Relaxed surfaces of Li3NbO4 (I-43m)

Miller indices refer to the conventional cell with roughly a = 8.4 Å. A slab's termination, or an adsorbate's site, needn't be the most stable one. Unless it was free, the lattice is the bulk crystal's, which may come from another functional.

A (100) slab (36 Li, 12 Nb and 48 O atoms), relaxed in r2SCAN:
96
Lattice="8.3899 0 0 0 8.3899 0 0 0 25.5892" pbc="T T F"
O 3.295 3.295 7.376
O 5.095 5.095 7.376
Li 3.202 0.918 7.487
Li 7.321 1.069 7.513
O 5.19 1.211 7.466
Li 0.918 3.202 7.487
O 7.179 3.2 7.466
O 1.211 5.19 7.466
Li 7.472 5.188 7.487
O 3.2 7.179 7.466
Li 1.069 7.321 7.513
Li 5.188 7.472 7.487
O 1.04 1.04 7.647
O 7.35 7.35 7.647
Nb 5.306 3.084 7.738
Nb 3.084 5.306 7.738
Nb 1.186 1.186 9.49
Nb 7.204 7.204 9.49
O 5.237 3.152 9.586
O 3.152 5.237 9.586
O 3.053 1.038 9.653
Li 5.083 1.007 9.662
O 7.434 0.956 9.719
O 1.038 3.053 9.653
Li 7.383 3.307 9.662
Li 1.007 5.083 9.662
O 7.352 5.337 9.653
O 0.956 7.434 9.719
Li 3.307 7.383 9.662
O 5.337 7.352 9.653
Li 3.164 3.164 9.859
Li 5.225 5.225 9.859
O 0.95 0.95 11.646
Li 5.22 3.17 11.634
Li 3.17 5.22 11.634
O 7.44 7.44 11.646
Li 3.304 1.014 11.71
O 5.346 1.03 11.725
O 7.36 3.043 11.725
Li 1.014 3.304 11.71
Li 7.376 5.086 11.71
O 1.03 5.346 11.725
O 3.043 7.36 11.725
Li 5.086 7.376 11.71
Nb 7.212 1.178 11.865
O 3.161 3.161 11.857
O 5.228 5.228 11.857
Nb 1.178 7.212 11.865
O 7.356 1.033 13.732
Nb 3.017 3.017 13.724
Nb 5.373 5.373 13.724
O 1.033 7.356 13.732
Li 5.209 0.891 13.879
O 3.165 1.152 13.865
O 1.152 3.165 13.865
O 5.145 3.245 13.943
Li 7.498 3.181 13.879
O 3.245 5.145 13.943
Li 0.891 5.209 13.879
O 7.238 5.225 13.865
O 5.225 7.238 13.865
Li 3.181 7.498 13.879
Li 1.025 1.025 13.955
Li 7.365 7.365 13.955
Li 7.359 1.03 15.73
Li 1.03 7.359 15.73
Li 3.188 0.888 15.927
O 5.233 1.142 15.936
Li 0.888 3.188 15.927
O 3.239 3.239 15.87
O 7.248 3.157 15.936
O 1.142 5.233 15.936
O 5.151 5.151 15.87
Li 7.502 5.202 15.927
O 3.157 7.248 15.936
Li 5.202 7.502 15.927
O 1.042 1.042 16.003
O 7.347 7.347 16.003
Nb 5.381 3.009 16.1
Nb 3.009 5.381 16.1
Nb 1.111 1.111 17.851
O 5.234 3.155 17.942
O 3.155 5.234 17.942
Nb 7.279 7.279 17.851
O 2.984 0.995 18.123
Li 5.113 0.993 18.102
O 0.995 2.984 18.123
Li 3.126 3.126 18.076
Li 7.397 3.277 18.102
Li 0.993 5.113 18.102
Li 5.264 5.264 18.076
O 7.395 5.406 18.123
Li 3.277 7.397 18.102
O 5.406 7.395 18.123
O 7.49 0.9 18.213
O 0.9 7.49 18.213

A (310) slab (48 Li, 16 Nb and 64 O atoms), relaxed in r2SCAN:
128
Lattice="8.3899 0 0 -4.1949 13.2655 0 0 0 26.6771" pbc="T T F"
O 5.375 2.974 7.445
Li 7.198 3.268 7.582
Li 5.023 4.848 7.845
O -0.795 5.023 7.933
Li 1.163 5.243 7.959
O 3.091 4.924 8.182
O 0.877 7.02 8.47
O 5.389 0.23 8.617
O 5.394 6.779 8.581
Li 3.402 6.803 8.739
Nb -1.148 6.624 8.876
Nb 5.284 2.008 8.981
Li 7.18 0.154 9.06
O 7.286 2.101 9.237
O -0.933 8.58 9.279
Li 5.124 8.633 9.346
O 3.249 2.173 9.435
O 3.032 8.617 9.355
Li 0.823 2.237 9.589
Nb 1.158 8.613 9.61
Nb 3.022 4.244 9.903
O 0.986 10.455 9.896
Li -1.048 10.522 9.99
Li -0.896 4.023 10.1
O 5.129 3.991 10.075
O 1.143 4.052 10.053
Li 3.191 10.494 10.065
Li 0.84 12.338 10.113
O -3.144 10.495 10.171
O -1.05 6.023 10.624
O 3.226 12.472 10.679
O -1.045 12.645 10.669
O 3.15 5.917 10.764
Li -3.084 12.441 10.767
Li 5.205 6.077 10.855
Li 1.023 5.904 11.022
O 1.175 1.32 11.215
O 5.147 1.501 11.194
Nb 3.074 1.129 11.294
Li 7.44 1.436 11.301
O 1.056 7.946 11.335
Li 3.186 7.778 11.432
O 5.234 7.985 11.469
Li -1.007 7.83 11.623
O 3.236 3.279 11.894
Nb -2.994 9.795 11.899
Li 0.966 3.322 12.004
O 7.231 3.316 11.962
Nb 5.346 3.413 12.119
O -1.133 9.9 12.073
Li 0.876 9.962 12.081
O 3.238 9.974 12.152
Nb 2.988 12.085 12.515
Li -0.855 11.904 12.623
O 5.234 5.216 12.679
Li -1.044 5.336 12.727
Li 3.175 5.424 12.746
O -3.243 11.802 12.685
O 1.149 11.895 12.661
O 1.024 5.305 12.84
O 3.172 0.724 13.137
O 7.354 0.551 13.207
Li 1.031 0.843 13.312
Li 1.022 7.295 13.315
Li 5.216 0.665 13.362
Li 5.225 7.116 13.365
O -1.023 7.235 13.54
O 3.159 7.408 13.47
O 5.218 2.654 13.837
Li 7.37 2.535 13.931
Li 3.151 2.624 13.95
O 1.039 2.744 13.998
O 1.149 9.33 14.016
O 5.147 9.423 13.993
Li -0.855 9.321 14.054
Nb 2.988 9.14 14.162
O 3.238 11.25 14.525
Nb 1.151 4.546 14.558
O -1.133 11.325 14.604
Li 0.876 11.263 14.596
O 3.036 4.643 14.715
Li 5.161 4.638 14.673
O -0.959 4.681 14.783
Nb -2.994 11.429 14.778
Li 3.188 0.13 15.054
Li 7.381 0.181 15.245
O -3.156 13.24 15.208
O 5.251 0.014 15.342
Li 3.245 6.523 15.376
Nb -1.121 6.831 15.383
O 0.952 6.458 15.484
O 5.37 6.639 15.462
Li 5.218 2.055 15.655
Li 1.01 1.882 15.822
O 7.345 2.042 15.913
Li 5.306 8.783 15.91
O -1.045 8.58 16.009
O 3.226 8.753 15.998
O 3.145 1.937 16.054
O -3.144 10.73 16.506
Li 3.299 3.937 16.577
O 5.338 3.908 16.624
O 0.934 3.968 16.603
Li 0.84 8.887 16.564
Li 3.191 10.731 16.612
Li -1.048 10.703 16.687
Nb -1.173 3.716 16.774
O 0.986 10.769 16.781
Li 5.018 5.722 17.088
Nb 1.158 12.611 17.067
O -0.946 5.786 17.242
Li -3.266 12.592 17.331
O 3.032 12.608 17.322
O 3.091 5.858 17.44
O -0.933 12.644 17.399
Li 2.986 7.806 17.617
Nb 1.089 5.952 17.696
Nb 3.047 1.335 17.801
Li 7.597 1.157 17.938
O 1.199 1.18 18.096
O 1.194 7.729 18.06
O 5.072 0.939 18.207
O 7.286 3.035 18.495
Li 5.357 2.716 18.718
O 3.4 2.936 18.745
Li 0.828 3.111 18.832
Li 3.003 4.692 19.095
O 1.18 4.985 19.233

A (110) slab (24 Li, 8 Nb and 32 O atoms), relaxed in r2SCAN:
64
Lattice="7.2658 0 0 -2.4219 6.8503 0 0 0 26.4621" pbc="T T F"
O 1.897 0.073 7.411
O -0.564 1.813 7.411
Li 3.115 1.452 7.605
Li 0.33 3.421 7.605
Nb 0.626 0.885 8.43
O 1.782 2.52 8.652
O 4.291 0.899 8.919
Li 5.558 2.481 8.886
O -0.582 4.346 8.919
Li 0.486 6.067 8.886
O 4.303 6.085 8.943
Li 2.883 4.077 9.075
O 4.292 3.522 10.221
O 1.89 5.221 10.221
O 1.668 0.006 10.255
Nb 5.241 0.023 10.257
O -0.55 1.574 10.255
Li 3.054 1.826 10.272
Li 0.703 3.488 10.272
Nb -1.725 4.949 10.257
O 4.301 6.082 11.622
O 4.334 0.81 11.707
O 1.766 2.498 11.693
Li 2.947 4.168 11.744
O -0.681 4.356 11.707
Nb 0.687 0.971 11.907
Li 5.365 2.603 11.898
Li 0.666 5.925 11.898
O 1.759 0.04 13.141
O -0.548 1.672 13.141
Li 3.159 1.668 13.151
Li 0.52 3.534 13.151
Li 5.363 0.109 13.311
O 4.181 3.466 13.321
Li -1.685 5.093 13.311
O 1.874 5.097 13.321
Li 5.51 2.5 14.564
Nb 3.109 4.397 14.555
Li 0.521 6.028 14.564
Li 0.525 0.743 14.718
O 4.163 0.931 14.755
O 1.879 2.657 14.84
O -0.51 4.235 14.755
O 4.188 5.923 14.77
O 1.87 0.097 16.241
Li 5.547 0.063 16.19
Nb 3.119 1.523 16.205
O -0.532 1.795 16.241
Nb 0.397 3.449 16.205
O 4.09 3.432 16.208
O 1.872 5 16.208
Li -1.79 5.251 16.19
Li 0.461 0.652 17.387
O 4.261 0.921 17.544
O 1.881 2.66 17.519
O -0.553 4.325 17.544
Li 5.33 2.642 17.576
Li 0.714 5.906 17.576
O 4.204 5.945 17.81
Nb 3.048 4.31 18.032
Li 5.537 4.877 18.857
Li 2.752 6.846 18.857
O 4.319 3.498 19.051
O 1.858 5.238 19.051

A (100) slab (60 Li, 20 Nb and 80 O atoms), relaxed in r2SCAN with the first 64 atoms held:
160
Lattice="8.3899 0 0 0 8.3899 0 0 0 33.9791" pbc="T T F"
O 7.359 1.031 13.728
Nb 3.018 3.018 13.715
Nb 5.372 5.372 13.715
O 1.031 7.359 13.728
Li 5.212 0.888 13.875
O 3.164 1.164 13.861
O 1.164 3.164 13.861
Li 7.502 3.178 13.875
O 5.14 3.25 13.947
O 3.25 5.14 13.947
Li 0.888 5.212 13.875
O 7.226 5.226 13.861
O 5.226 7.226 13.861
Li 3.178 7.502 13.875
Li 1.017 1.017 14.004
Li 7.373 7.373 14.004
Li 7.373 1.017 15.78
O 3.25 3.25 15.837
O 5.14 5.14 15.837
Li 1.017 7.373 15.78
Li 3.178 0.888 15.909
O 5.226 1.164 15.923
Li 0.888 3.178 15.909
O 7.226 3.164 15.923
O 1.164 5.226 15.923
Li 7.502 5.212 15.909
O 3.164 7.226 15.923
Li 5.212 7.502 15.909
O 1.031 1.031 16.056
Nb 5.372 3.018 16.069
Nb 3.018 5.372 16.069
O 7.359 7.359 16.056
Nb 1.177 1.177 17.91
O 5.226 3.164 17.923
O 3.164 5.226 17.923
Nb 7.213 7.213 17.91
O 7.445 0.945 18.142
O 3.031 1.031 18.056
Li 5.083 1.017 18.07
O 1.031 3.031 18.056
Li 7.373 3.307 18.07
Li 1.017 5.083 18.07
O 7.359 5.359 18.056
O 0.945 7.445 18.142
Li 3.307 7.373 18.07
O 5.359 7.359 18.056
Li 3.178 3.178 18.199
Li 5.212 5.212 18.199
O 0.945 0.945 20.032
Li 5.212 3.178 19.975
Li 3.178 5.212 19.975
O 7.445 7.445 20.032
Li 3.307 1.017 20.104
O 5.359 1.031 20.118
O 7.359 3.031 20.118
Li 1.017 3.307 20.104
Li 7.373 5.083 20.104
O 1.031 5.359 20.118
O 3.031 7.359 20.118
Li 5.083 7.373 20.104
Nb 7.213 1.177 20.264
O 3.164 3.164 20.251
O 5.226 5.226 20.251
Nb 1.177 7.213 20.264
O 3.295 3.295 7.367
O 5.095 5.095 7.367
Li 3.202 0.918 7.478
Li 7.32 1.07 7.504
O 5.191 1.211 7.455
Li 0.918 3.202 7.478
O 7.179 3.199 7.455
O 1.211 5.191 7.455
Li 7.472 5.188 7.478
O 3.199 7.179 7.455
Li 1.07 7.32 7.504
Li 5.188 7.472 7.478
O 1.039 1.039 7.639
O 7.351 7.351 7.639
Nb 5.306 3.084 7.727
Nb 3.084 5.306 7.727
Nb 1.185 1.185 9.48
Nb 7.205 7.205 9.48
O 3.053 1.038 9.645
O 1.038 3.053 9.645
O 5.238 3.152 9.576
O 3.152 5.238 9.576
O 7.352 5.337 9.645
O 5.337 7.352 9.645
Li 5.085 1.007 9.655
O 7.433 0.957 9.711
Li 7.383 3.305 9.655
Li 1.007 5.085 9.655
O 0.957 7.433 9.711
Li 3.305 7.383 9.655
Li 3.164 3.164 9.848
Li 5.226 5.226 9.848
O 0.95 0.95 11.635
Li 5.22 3.17 11.615
Li 3.17 5.22 11.615
O 7.44 7.44 11.635
Li 3.302 1.015 11.699
O 5.348 1.029 11.722
O 7.361 3.042 11.722
Li 1.015 3.302 11.699
Li 7.374 5.088 11.699
O 1.029 5.348 11.722
O 3.042 7.361 11.722
Li 5.088 7.374 11.699
O 3.165 3.165 11.846
O 5.225 5.225 11.846
Nb 7.215 1.175 11.862
Nb 1.175 7.215 11.862
O 7.36 1.03 22.133
Nb 3.02 3.02 22.117
Nb 5.37 5.37 22.117
O 1.03 7.36 22.133
Li 5.21 0.893 22.28
O 3.166 1.153 22.257
O 1.153 3.166 22.257
O 5.145 3.245 22.344
Li 7.497 3.18 22.28
O 3.245 5.145 22.344
Li 0.893 5.21 22.28
O 7.237 5.223 22.257
O 5.223 7.237 22.257
Li 3.18 7.497 22.28
Li 1.025 1.025 22.364
Li 7.365 7.365 22.364
Li 7.359 1.031 24.131
Li 1.031 7.359 24.131
Li 3.188 0.89 24.324
O 5.233 1.142 24.335
Li 0.89 3.188 24.324
O 3.238 3.238 24.268
O 7.248 3.157 24.335
O 1.142 5.233 24.335
O 5.152 5.152 24.268
Li 7.5 5.202 24.324
O 3.157 7.248 24.335
Li 5.202 7.5 24.324
O 1.043 1.043 24.403
O 7.346 7.346 24.403
Nb 5.38 3.01 24.499
Nb 3.01 5.38 24.499
Nb 1.111 1.111 26.252
O 5.234 3.156 26.341
O 3.156 5.234 26.341
Nb 7.279 7.279 26.252
O 2.984 0.996 26.524
Li 5.113 0.993 26.501
O 0.996 2.984 26.524
Li 3.125 3.125 26.475
Li 7.397 3.277 26.501
Li 0.993 5.113 26.501
Li 5.265 5.265 26.475
O 7.394 5.406 26.524
Li 3.277 7.397 26.501
O 5.406 7.394 26.524
O 7.49 0.9 26.612
O 0.9 7.49 26.612
